Relaxed structures from a DFT study of a C dangling bond (backed by three Si) near the interface of nitrided SiO2 on the polar faces of 4H-SiC

They can include metastable forms and reference structures, such as a clean host or a free molecule. Learned potentials proposed many of the starting structures, and made any amorphous part.

A periodic cell (C166H5N26O124Si244, net moment 1 μB), relaxed in HSE06:
565
Lattice="10.6704 11.089 0 -11.524 11.089 0 -0.4669 -0.38 26.8402" pbc="T T T"
C -3.533 11.789 0.562
C 7.564 11.793 0.56
C 3.289 7.294 0.695
C 0.205 7.949 0.699
C -9.492 13.148 0.731
C 1.606 13.149 0.731
C 2.862 18.38 0.706
C -0.221 19.032 0.695
C -0.968 2.93 0.828
C -4.763 6.517 0.768
C -1.392 14.027 0.821
C -5.186 17.605 0.764
N -2.725 8.786 0.914
N 8.374 8.786 0.911
N -5.691 9.566 0.896
N 5.406 9.567 0.893
N -0.553 10.97 0.923
N 10.545 10.967 0.923
N -6.517 12.465 0.95
C 0.789 16.147 0.887
C 1.19 5.061 1.017
N -1.859 5.824 1.034
N -8.646 10.248 0.966
N 2.451 10.248 0.965
N 4.581 12.465 0.95
N -4.428 14.696 0.994
N 6.669 14.696 0.996
N -7.329 15.371 0.989
N 3.768 15.372 0.999
N -2.276 16.912 1.031
Si -6.072 7.854 1.307
Si 5.027 7.855 1.301
Si 1.991 8.549 1.35
Si -1.052 9.289 1.318
Si -3.994 10.007 1.278
Si 7.104 10.008 1.274
Si -1.793 12.223 1.33
Si 9.303 12.218 1.332
Si 1.565 19.637 1.349
Si -1.477 20.374 1.316
Si 0.759 3.316 1.448
Si 2.949 5.519 1.413
Si -3.057 7.078 1.426
Si -6.958 10.757 1.387
Si 4.139 10.758 1.386
Si -9.946 11.41 1.379
Si 1.151 11.412 1.379
Si -4.841 12.99 1.37
Si 6.256 12.991 1.371
Si -7.763 13.677 1.384
Si 3.334 13.677 1.386
Si 0.34 14.42 1.445
Si 2.519 16.605 1.446
Si -3.478 18.165 1.422
Si -2.323 4.134 1.455
Si -0.181 6.26 1.49
Si -2.748 15.224 1.453
Si -5.681 15.866 1.453
Si 5.415 15.866 1.457
Si -0.588 17.337 1.486
C -6.106 7.773 3.217
C 4.991 7.773 3.212
C 1.99 8.496 3.243
C -0.974 9.24 3.227
C -3.97 10.03 3.203
C 7.128 10.029 3.2
C -1.841 12.223 3.231
C 9.255 12.219 3.232
C 1.564 19.584 3.244
C -1.399 20.325 3.225
C 0.743 3.327 3.318
C -2.268 4.086 3.318
C 2.878 5.564 3.298
C -0.13 6.293 3.344
C -3.123 7.058 3.298
C -6.957 10.733 3.269
C 4.141 10.732 3.269
C -9.947 11.466 3.266
C 1.151 11.467 3.266
C -4.814 12.945 3.259
C 6.283 12.944 3.26
C -7.812 13.68 3.275
C 3.286 13.68 3.278
C 0.32 14.422 3.309
C -2.694 15.176 3.317
C -5.67 15.917 3.316
C 5.428 15.918 3.32
C 2.455 16.653 3.311
C -0.548 17.376 3.335
C -3.547 18.145 3.294
Si 0.297 1.598 3.902
Si 2.452 3.83 3.922
Si -0.552 4.561 3.937
Si -3.542 5.329 3.937
Si 4.581 6.063 3.912
Si 1.587 6.786 3.917
Si -1.415 7.543 3.924
Si -4.402 8.3 3.876
Si 6.696 8.298 3.872
Si -7.39 9.005 3.878
Si 3.707 9.005 3.877
Si 0.72 9.738 3.886
Si -2.261 10.488 3.86
Si 8.836 10.484 3.859
Si -5.249 11.23 3.893
Si 5.849 11.229 3.892
Si -8.239 11.959 3.905
Si 2.859 11.958 3.906
Si -0.128 12.693 3.898
Si -3.118 13.441 3.903
Si 7.979 13.44 3.904
Si -6.098 14.178 3.91
Si 4.999 14.178 3.912
Si 2.027 14.918 3.926
Si -0.977 15.649 3.935
Si -3.969 16.418 3.934
Si 4.155 17.152 3.92
Si 1.163 17.875 3.921
Si -1.837 18.626 3.918
Si 0.294 20.826 3.886
C 0.298 1.605 5.79
C 2.446 3.835 5.804
C -0.551 4.569 5.813
C -3.542 5.325 5.814
C 4.577 6.063 5.798
C 1.586 6.79 5.805
C -1.414 7.539 5.806
C -4.405 8.284 5.781
C 6.692 8.283 5.778
C -7.389 9.004 5.783
C 3.708 9.004 5.781
C 0.725 9.736 5.781
C -2.263 10.48 5.763
C 8.834 10.478 5.763
C -5.25 11.227 5.791
C 5.847 11.226 5.791
C -8.236 11.963 5.796
C 2.862 11.962 5.797
C -0.128 12.696 5.787
C -3.114 13.44 5.793
C 7.984 13.439 5.794
C -6.093 14.182 5.796
C 5.004 14.182 5.798
C 2.02 14.923 5.807
C -0.977 15.657 5.812
C -3.969 16.414 5.811
C 4.152 17.153 5.804
C 1.159 17.88 5.808
C -1.838 18.626 5.802
C 0.298 20.824 5.781
Si 0.735 3.334 6.413
Si -2.266 4.084 6.412
Si 2.874 5.563 6.419
Si -0.13 6.305 6.415
Si -3.122 7.051 6.426
Si -6.105 7.784 6.424
Si 4.992 7.784 6.421
Si 2.006 8.512 6.426
Si -0.982 9.259 6.418
Si -3.97 9.999 6.412
Si 7.127 9.998 6.411
Si -6.958 10.729 6.418
Si 4.14 10.728 6.418
Si -9.944 11.457 6.404
Si 1.153 11.458 6.403
Si -1.836 12.198 6.399
Si 9.261 12.197 6.4
Si -4.819 12.949 6.421
Si 6.279 12.948 6.422
Si -7.798 13.69 6.415
Si 3.3 13.689 6.417
Si 0.308 14.423 6.414
Si -2.693 15.173 6.411
Si -5.674 15.913 6.425
Si 5.424 15.912 6.428
Si 2.448 16.652 6.421
Si -0.556 17.393 6.415
Si -3.548 18.139 6.423
Si 1.579 19.602 6.428
Si -1.408 20.346 6.416
C -1.409 1.103 8.277
C 0.736 3.337 8.293
C -2.271 4.089 8.282
C -5.251 4.822 8.314
C 2.877 5.563 8.296
C -0.134 6.31 8.289
C -3.118 7.046 8.316
C -6.106 7.778 8.314
C 4.991 7.777 8.312
C -9.093 8.511 8.324
C 2.004 8.511 8.323
C -0.979 9.262 8.309
C -3.972 9.995 8.304
C 7.125 9.994 8.304
C -6.959 10.727 8.313
C 4.138 10.727 8.313
C -9.941 11.453 8.282
C 1.156 11.453 8.282
C -1.836 12.193 8.276
C -4.819 12.952 8.309
C 6.278 12.951 8.31
C -7.792 13.693 8.292
C 3.306 13.693 8.293
C 0.309 14.426 8.294
C -2.698 15.179 8.282
C -5.678 15.911 8.312
C 2.451 16.652 8.298
C -0.561 17.398 8.29
C -3.544 18.134 8.314
C -1.406 20.349 8.308
Si -1.006 2.837 8.865
Si -3.967 3.593 8.937
Si 1.163 5.097 8.889
Si -1.83 5.805 8.933
Si -4.826 6.547 8.946
Si -2.686 8.773 8.94
Si -5.678 9.495 8.947
Si 5.419 9.495 8.946
Si -11.641 10.983 8.935
Si -0.544 10.984 8.935
Si -3.538 11.719 8.934
Si 7.558 11.718 8.934
Si -6.528 12.455 8.939
Si 4.569 12.455 8.939
Si -9.489 13.167 8.887
Si 1.608 13.167 8.887
Si -1.433 13.927 8.865
Si -4.394 14.682 8.936
Si -7.381 15.416 8.948
Si 3.717 15.416 8.95
Si 0.736 16.186 8.89
Si -2.257 16.894 8.933
Si -5.253 17.636 8.944
Si -3.113 19.862 8.94
Si -7.81 7.279 8.958
Si 3.287 7.279 8.956
Si 0.291 8.022 8.952
Si -8.668 10.235 8.956
Si 2.429 10.235 8.954
Si -0.136 19.111 8.952
C -1.013 2.835 10.712
C 1.165 5.109 10.748
C -9.478 13.156 10.746
C 1.619 13.156 10.746
C -1.44 13.925 10.712
C 0.738 16.198 10.749
C -3.959 3.598 10.829
C -1.826 5.801 10.832
C -4.823 6.545 10.839
C -2.683 8.781 10.832
C -5.684 9.484 10.845
C 5.413 9.484 10.845
C -11.633 10.993 10.838
C -0.536 10.993 10.838
C -3.537 11.723 10.829
C 7.561 11.723 10.829
C -6.532 12.455 10.832
C 4.565 12.455 10.832
C -4.387 14.687 10.829
C -2.253 16.89 10.833
C -5.249 17.634 10.838
C -3.11 19.869 10.832
C -7.818 7.27 10.862
C 3.279 7.27 10.861
C 0.278 8.018 10.858
C -8.675 10.229 10.865
C 2.422 10.229 10.864
C -7.377 15.418 10.855
C 3.72 15.418 10.856
C -0.149 19.107 10.859
Si 0.732 3.335 11.139
Si 0.305 14.424 11.139
Si -1.389 1.145 11.433
Si -2.232 4.064 11.435
Si -3.107 7.049 11.433
Si -1.816 12.234 11.433
Si -4.825 12.963 11.437
Si 6.272 12.963 11.437
Si -2.659 15.153 11.435
Si -3.534 18.138 11.433
Si -5.232 4.823 11.477
Si 2.844 5.541 11.488
Si -0.121 6.277 11.486
Si -6.112 7.752 11.492
Si 4.985 7.751 11.491
Si -9.114 8.495 11.484
Si 1.983 8.496 11.483
Si -0.98 9.282 11.473
Si -3.979 10.001 11.451
Si 7.118 10.001 11.451
Si -6.959 10.727 11.459
Si 4.139 10.727 11.459
Si -9.935 11.485 11.501
Si 1.162 11.485 11.501
Si -7.82 13.69 11.459
Si 3.277 13.69 11.46
Si -5.659 15.912 11.477
Si 2.417 16.63 11.489
Si -0.548 17.366 11.487
Si -1.407 20.371 11.473
C 0.733 3.33 12.862
C 0.306 14.419 12.862
C -1.371 1.173 13.33
C -3.099 7.061 13.296
C -3.99 10.011 13.335
C 7.108 10.011 13.335
C -6.962 10.713 13.348
C 4.135 10.713 13.348
C -1.798 12.262 13.331
C -4.842 12.976 13.305
C 6.256 12.976 13.305
C -3.525 18.15 13.296
C -2.194 4.051 13.351
C -5.191 4.833 13.39
C 2.823 5.503 13.425
C -0.129 6.253 13.438
C -6.13 7.722 13.412
C 4.967 7.721 13.412
C -9.131 8.485 13.368
C 1.966 8.485 13.367
C -0.987 9.315 13.38
C -7.837 13.703 13.367
C 3.26 13.703 13.367
C -2.622 15.139 13.352
C -5.618 15.922 13.391
C 2.396 16.592 13.426
C -0.556 17.342 13.439
C -1.413 20.404 13.382
C -9.934 11.508 13.488
C 1.164 11.508 13.487
Si 0.357 1.842 13.885
Si -2.692 2.359 13.918
Si 2.209 3.737 13.878
Si -0.374 4.383 13.89
Si -3.432 5.334 13.918
Si -7.416 8.983 13.924
Si 3.682 8.983 13.923
Si -2.296 10.556 13.938
Si 8.801 10.557 13.939
Si -5.271 11.253 13.939
Si 5.827 11.253 13.939
Si -0.07 12.931 13.886
Si -3.119 13.448 13.92
Si 1.782 14.826 13.878
Si -0.801 15.472 13.89
Si -3.859 16.423 13.918
Si -1.42 7.585 13.951
Si -4.399 8.266 13.963
Si 6.698 8.266 13.963
Si -8.191 11.98 14
Si 2.907 11.98 13.999
Si -6.104 14.218 13.986
Si 4.994 14.219 13.985
Si -1.847 18.674 13.952
Si -6.546 5.962 14.052
Si 4.55 5.961 14.052
Si 1.565 6.734 14.078
Si -10.38 9.745 14.063
Si 0.717 9.745 14.061
Si 1.138 17.823 14.079
C 0.732 3.301 15.175
C 0.306 14.389 15.175
H -4.384 8.263 15.443
H 6.713 8.262 15.443
O -3.134 5.459 15.529
O -7.613 8.941 15.546
O 3.483 8.942 15.544
O -3.56 16.548 15.53
O -2.709 2.193 15.557
O -2.55 10.741 15.572
O 8.547 10.742 15.572
O -7.884 12.063 15.622
O 3.214 12.064 15.622
O -3.137 13.279 15.559
O 4.548 5.672 15.692
N -1.59 7.783 15.664
N -5.226 11.504 15.68
N 5.872 11.506 15.681
N -6.151 14.196 15.747
N 4.947 14.198 15.746
O 4.124 16.765 15.691
N -2.016 18.871 15.665
N 0.736 9.431 15.806
N 0.311 20.518 15.807
N 1.631 6.8 15.856
N 1.205 17.887 15.858
Si -3.605 11.845 16.183
Si 7.493 11.848 16.182
H 0.716 3.272 16.262
Si -8.967 8.44 16.283
Si 2.128 8.442 16.28
Si -6.468 12.558 16.284
Si 4.629 12.561 16.284
H 0.29 14.361 16.263
Si -2.104 6.327 16.424
Si -2.53 17.415 16.425
O -0.734 5.451 16.693
Si -0.616 8.781 16.69
Si -6.508 15.585 16.732
Si 4.59 15.588 16.73
O -1.161 16.539 16.694
Si -1.041 19.869 16.692
Si 0.612 6.264 17.172
Si 0.185 17.351 17.174
O -4.968 5.18 17.705
O -2.871 6.774 17.744
O 0.031 7.689 17.714
O -5.395 16.27 17.703
O -3.296 17.862 17.746
O -0.394 18.777 17.716
O -8.512 8.437 17.811
O 2.581 8.443 17.808
O -1.307 9.704 17.823
O -3.614 11.95 17.762
O 7.488 11.958 17.761
O -7.588 15.019 17.844
O 3.505 15.024 17.838
O -1.734 20.791 17.824
O -6.618 12.605 17.9
O 4.478 12.61 17.899
Si -4.212 6.347 18.522
Si -4.638 17.435 18.522
O 1.159 5.665 18.6
O 0.731 16.75 18.602
O -5.127 7.67 18.707
O 5.971 7.67 18.706
Si 3.574 13.677 18.749
O 0.284 0.664 18.834
O -0.146 11.757 18.829
Si -7.52 13.67 18.754
O -9.004 13.075 18.956
O 2.09 13.082 18.951
Si -1.076 10.481 19.216
Si -1.504 21.567 19.217
Si -8.628 8.857 19.349
Si 2.465 8.863 19.345
O -5.064 10.331 19.321
O 6.031 10.335 19.305
Si -3.899 11.462 19.264
Si 7.198 11.464 19.26
O -9.025 10.422 19.377
O 2.07 10.429 19.375
Si -9.797 11.833 19.569
Si 1.297 11.839 19.564
Si -5.558 8.834 19.749
Si 5.535 8.84 19.738
O -2.521 10.831 19.771
O 8.574 10.83 19.769
O -3.645 5.803 19.925
O -4.072 16.887 19.925
Si 0.686 6.382 20.019
O -7.15 8.772 19.98
O 3.945 8.778 19.971
Si 0.259 17.467 20.022
O -0.949 6.206 20.116
O 1.428 7.844 20.076
O -4.103 12.807 20.129
O 6.989 12.805 20.13
O -1.376 17.292 20.12
O 1.004 18.927 20.079
O -6.901 13.86 20.226
O 4.191 13.872 20.221
O -0.37 9.837 20.565
O -0.8 20.921 20.566
Si -2.282 5.5 20.743
Si -2.711 16.59 20.747
O -2.165 3.872 20.836
O -2.591 14.963 20.852
O -4.882 8.456 21.159
O 6.207 8.475 21.151
O -10.095 11.966 21.168
O 0.998 11.976 21.163
Si -3.177 2.698 21.323
Si -3.6 13.782 21.33
O 1.196 5.675 21.389
O 0.768 16.759 21.393
Si -6.385 13.682 21.743
Si 4.706 13.698 21.738
Si -10.881 10.695 21.832
Si 0.221 10.702 21.829
O -4.97 14.46 21.885
O 6.124 14.471 21.876
O -2.515 6.088 22.219
O -3.45 10.388 22.167
O 7.633 10.412 22.165
O -6.061 12.147 22.17
O 5.024 12.165 22.171
O -2.95 17.193 22.218
O -2.455 1.836 22.491
Si -4.457 9.187 22.517
Si 6.624 9.21 22.508
O -2.881 12.91 22.492
O -0.56 0.075 22.776
O -9.832 9.929 22.802
O 1.278 9.942 22.794
O -0.98 11.161 22.782
O -7.511 14.186 22.766
O 3.575 14.206 22.757
Si 1.311 5.775 22.992
Si -2.54 11.412 23.007
Si 8.553 11.427 23.004
Si 0.872 16.865 22.997
O -5.727 9.808 23.288
O 5.356 9.829 23.285
O -3.722 8.124 23.442
O 7.353 8.144 23.43
O 1.863 4.359 23.5
Si -3.339 6.57 23.5
O 2.354 6.916 23.451
O 1.423 15.454 23.522
Si -3.783 17.683 23.489
O 1.916 18.003 23.46
Si -6.215 11.317 23.55
Si 4.878 11.339 23.554
O -4.683 5.689 23.693
O -5.115 16.786 23.686
O -0.068 6.101 23.759
O -0.512 17.194 23.754
O -7.777 11.29 23.873
O 3.319 11.312 23.89
Si 3.2 3.657 24.032
Si 2.768 14.75 24.034
Si -9.049 10.359 24.161
Si 2.049 10.371 24.159
O -2.898 11.103 24.572
O 8.2 11.121 24.571
O -6.508 7.311 24.678
O 4.593 7.318 24.683
O 4.203 4.684 24.776
Si -5.797 5.862 24.837
Si 5.298 5.864 24.835
O -2.426 6.472 24.808
Si -8.101 7.52 24.797
Si 2.998 7.528 24.789
O -5.373 11.959 24.796
O 5.73 11.985 24.793
O 3.776 15.77 24.78
O -2.874 17.621 24.803
O -8.532 9.051 24.928
O 2.569 9.059 24.918
Si -0.926 6.034 25.126
O -9.988 11.228 25.137
O 1.098 11.233 25.131
O -8.872 13.632 25.071
O 2.223 13.635 25.073
Si -1.391 17.134 25.11
O -0.045 2.142 25.23
O -0.47 13.257 25.234
O -2.798 2.384 25.371
O -3.239 13.45 25.368
Si -3.912 11.952 25.525
Si 7.191 11.975 25.524
O -1.543 15.559 25.491
O -1.023 4.47 25.558
Si 1.439 1.658 25.692
Si 1.009 12.75 25.693
Si -1.782 14 25.845
Si -1.331 2.911 25.858
O 2.547 6.726 26.132
O -0.29 7.157 26.145
O 2.125 17.804 26.141
O -0.721 18.226 26.143
O -4.991 5.879 26.229
O -5.416 16.964 26.225
H 0.362 15.772 26.638
